Relaxed point defects in RbCsPbS3 (P-1)

Each is one defect in a periodic cell, named by the atoms that it adds and removes. Nearby atoms may have rearranged, and its site needn't be the most stable one. Unless it was free, the lattice is the bulk crystal's, which may come from another functional.

One S vacancy (Cs8Pb8Rb8S23, charge +2), relaxed in r2SCAN:
47
Lattice="2.6063 8.7722 -8.4537 8.6533 -4.354 -8.2606 -10.4918 2.3662 -8.1282" pbc="T T T"
S 3.656 4.871 -20.262
S 0.379 3.003 -18.513
Pb 2.489 4.163 -18.247
Cs -1.467 6.119 -17.924
S 2.245 6.178 -16.657
S 4 2.829 -16.616
S -3.878 2.968 -16.434
S -7.091 9.389 -16.307
Pb -0.864 -1.483 -15.176
Cs 7.425 2.626 -15.238
Cs -3.192 9.431 -15.052
Cs -0.255 3.031 -14.952
Pb 3.782 4.879 -15.028
Pb -4.21 4.996 -14.877
S 5.948 5.955 -14.819
S -2.093 6.106 -14.464
S 1.028 -0.421 -14.308
Rb -7.307 7.235 -13.555
Rb 0.788 7.467 -13.649
Rb 3.869 0.975 -13.534
Rb -4.52 1.213 -13.484
S 2.486 4.33 -13.055
S -5.616 4.38 -12.992
S -1.674 2.168 -11.87
S 6.447 2.429 -11.917
Rb 5.152 5.754 -11.469
Rb 8.082 -0.717 -11.327
Rb -3.064 5.915 -11.269
Rb 0.152 -0.609 -10.97
S -0.201 7.23 -10.319
S 2.966 0.739 -10.232
S -5.182 0.745 -10.137
Pb 5.094 1.874 -9.98
Cs 0.962 3.755 -9.953
Pb 1.903 8.321 -10.045
Cs 3.921 -2.719 -9.891
Pb -3.023 1.821 -9.881
Cs -6.715 4.094 -9.773
S 4.857 3.96 -8.46
S -3.252 3.939 -8.405
S 7.724 -2.728 -8.126
S -1.579 0.565 -8.131
Cs 2.058 0.585 -6.739
Pb -1.825 2.655 -6.648
S 0.305 3.793 -6.404
S -3.168 2.142 -4.695
S 0.844 0.206 -3.29

One S vacancy (Cs8Pb8Rb8S23), loosely relaxed in r2SCAN:
47
Lattice="2.6063 8.7722 -8.4537 8.6533 -4.354 -8.2606 -10.4918 2.3662 -8.1282" pbc="T T T"
S 3.857 4.771 -20.212
S 0.432 3.065 -18.588
Pb 2.577 4.151 -18.246
Cs -1.467 6.091 -17.946
S 2.33 6.204 -16.703
S 4.053 2.838 -16.567
S -7 9.455 -16.46
S -3.85 2.955 -16.414
Cs 7.565 2.726 -15.251
Cs -3.403 9.555 -15.13
Cs -0.29 2.814 -15.022
Pb 3.794 4.896 -15.006
Pb -4.208 4.981 -14.868
S 5.953 5.979 -14.724
Pb -1.381 -1.654 -14.452
S 0.86 -0.49 -14.519
S -2.103 6.13 -14.509
Rb 3.689 0.883 -13.591
Rb -7.24 7.327 -13.65
Rb 0.727 7.489 -13.601
Rb -4.431 1.189 -13.525
S 2.433 4.314 -13.092
S -5.606 4.384 -12.96
S 6.443 2.371 -11.945
S -1.626 2.279 -11.838
Rb 5.013 5.89 -11.366
Rb 8.117 -0.852 -11.282
Rb -2.993 5.932 -11.262
Rb 0.247 -0.617 -11.182
S -0.121 7.255 -10.343
S -5.107 0.685 -10.192
S 2.979 0.713 -10.184
Pb 5.117 1.841 -9.987
Pb -2.994 1.848 -9.881
Cs 1.102 3.905 -9.887
Pb 2.021 8.403 -9.936
Cs 4.179 -2.707 -9.778
Cs -7.095 3.899 -9.686
S 4.864 3.918 -8.467
S -3.28 3.945 -8.402
S 7.743 -2.657 -8.308
S -1.515 0.609 -8.148
Cs 2.044 0.599 -6.705
Pb -1.829 2.685 -6.648
S 0.297 3.835 -6.374
S -3.224 2.159 -4.742
S 0.714 0.167 -3.501

One S vacancy (Cs8Pb8Rb8S23, charge +1, atomic moments summing to 0.6 μB), relaxed in r2SCAN:
47
Lattice="2.6063 8.7722 -8.4537 8.6533 -4.354 -8.2606 -10.4918 2.3662 -8.1282" pbc="T T T"
S -0.039 6.622 -21.225
S 3.871 4.797 -20.173
S 0.447 2.912 -18.51
Pb 2.547 4.101 -18.251
Cs -1.419 6.126 -18.065
S 4.059 2.81 -16.582
S 2.177 6.087 -16.635
S -2.555 -0.252 -16.431
S -3.971 2.91 -16.402
S -6.89 9.494 -16.438
Cs 7.758 2.85 -15.085
Cs -3.227 9.325 -15.136
Cs -0.325 3.1 -15.024
Pb 3.78 4.852 -15.016
Pb -4.255 4.964 -14.87
S 5.897 6.01 -14.773
Pb -1.169 -1.593 -14.659
S -2.113 6.082 -14.547
Rb 3.857 0.977 -13.567
Rb -7.366 7.498 -13.568
Rb 0.76 7.46 -13.597
Rb -4.345 0.973 -13.489
S 2.469 4.225 -13.07
S -5.601 4.427 -12.929
S 6.414 2.371 -11.902
S -1.618 2.327 -11.815
Rb 5.09 5.767 -11.439
Rb 8.083 -0.764 -11.339
Rb -2.954 5.94 -11.246
Rb -0.037 -0.69 -10.869
S 2.899 0.699 -10.298
S -0.049 7.307 -10.263
S -5.199 0.769 -10.181
Pb 5.036 1.82 -9.978
Pb 2.099 8.417 -10.007
Pb -3.053 1.87 -9.904
Cs -6.974 3.913 -9.891
Cs 1.069 3.869 -9.893
Cs 4.098 -2.7 -9.805
S 4.781 3.89 -8.45
S -3.339 3.954 -8.408
S -1.674 0.567 -8.125
Cs 2.137 0.652 -6.747
Pb -1.882 2.686 -6.667
S 0.267 3.783 -6.402
S -3.275 2.197 -4.74
S 0.795 0.148 -3.535

One S vacancy (Cs8Pb8Rb8S23, charge -2), loosely relaxed in r2SCAN:
47
Lattice="2.6063 8.7722 -8.4537 8.6533 -4.354 -8.2606 -10.4918 2.3662 -8.1282" pbc="T T T"
S -0.008 6.61 -21.32
S 3.86 4.684 -20.312
S 0.433 2.881 -18.574
Pb 2.324 4.63 -18.198
Cs -1.443 5.96 -18.209
S 3.978 3.199 -16.566
S -6.983 9.429 -16.477
S -3.926 2.887 -16.379
Cs 7.488 2.93 -15.089
Pb 3.54 5.457 -15.107
Cs -3.289 9.529 -15.061
Cs -0.118 2.97 -15.034
Pb -4.184 4.964 -14.87
Pb -1.212 -1.627 -14.769
S 0.918 -0.46 -14.555
S -2.053 6.096 -14.626
S 6.022 6.053 -14.597
Rb 3.636 1.344 -13.685
Rb -4.283 0.927 -13.487
Rb 0.733 7.405 -13.526
Rb -7.352 7.519 -13.479
S 2.482 4.392 -12.956
S -5.511 4.38 -12.929
S 6.372 2.222 -11.891
S -1.546 2.187 -11.817
Rb 5.106 5.738 -11.464
Rb 0.147 -0.797 -11.294
Rb 8.134 -0.82 -11.266
Rb -3.256 6.248 -11.134
S -0.148 7.242 -10.278
S 2.877 0.626 -10.175
S -5.1 0.662 -10.134
Pb 2.012 8.342 -10.031
Pb -2.937 1.735 -9.882
Pb 5.019 1.739 -9.94
Cs 1.009 3.828 -9.926
Cs -6.878 4.102 -9.757
Cs 3.894 -2.852 -9.701
S -3.249 3.827 -8.403
S 4.787 3.833 -8.446
S 7.783 -2.717 -8.331
S -1.459 0.487 -8.12
Cs 2.244 0.611 -6.62
Pb -1.808 2.591 -6.627
S 0.285 3.787 -6.368
S -3.155 2.02 -4.694
S 0.779 0.154 -3.492

One S vacancy (Cs8Pb8Rb8S23, charge -1, atomic moments summing to 0.6 μB), loosely relaxed in r2SCAN:
47
Lattice="2.6063 8.7722 -8.4537 8.6533 -4.354 -8.2606 -10.4918 2.3662 -8.1282" pbc="T T T"
S -0.017 6.587 -21.318
S 3.928 4.676 -20.177
S 0.469 2.945 -18.505
Cs -1.469 5.989 -18.19
Pb 2.482 4.458 -18.084
S 4.081 2.891 -16.533
S -7.005 9.426 -16.494
S -3.961 2.885 -16.402
Pb 3.611 5.146 -15.175
Cs 7.571 2.871 -15.126
Cs -3.321 9.478 -15.055
Cs -0.253 2.87 -15.002
Pb -4.207 4.958 -14.88
Pb -1.241 -1.635 -14.779
S 5.94 6.049 -14.709
S -2.064 6.066 -14.607
S 0.905 -0.511 -14.539
Rb 3.681 1.102 -13.642
Rb 0.731 7.442 -13.574
Rb -4.324 0.921 -13.478
Rb -7.335 7.559 -13.456
S 2.43 4.358 -13.064
S -5.542 4.391 -12.939
S 6.356 2.289 -11.914
S -1.578 2.174 -11.833
Rb 5.066 5.778 -11.488
Rb 0.12 -0.803 -11.272
Rb 8.147 -0.778 -11.289
Rb -3.133 6.112 -11.191
S -0.125 7.251 -10.33
S 2.869 0.664 -10.206
S -5.121 0.656 -10.123
Pb 2.023 8.361 -10.054
Pb 5.013 1.777 -9.962
Pb -2.949 1.719 -9.884
Cs 0.993 3.833 -9.933
Cs 4.068 -2.758 -9.771
Cs -6.842 4.073 -9.73
S 4.792 3.862 -8.456
S -3.216 3.824 -8.44
S 7.773 -2.703 -8.34
S -1.448 0.489 -8.12
Cs 2.231 0.675 -6.663
Pb -1.787 2.613 -6.651
S 0.31 3.804 -6.38
S -3.18 2.11 -4.732
S 0.784 0.181 -3.516
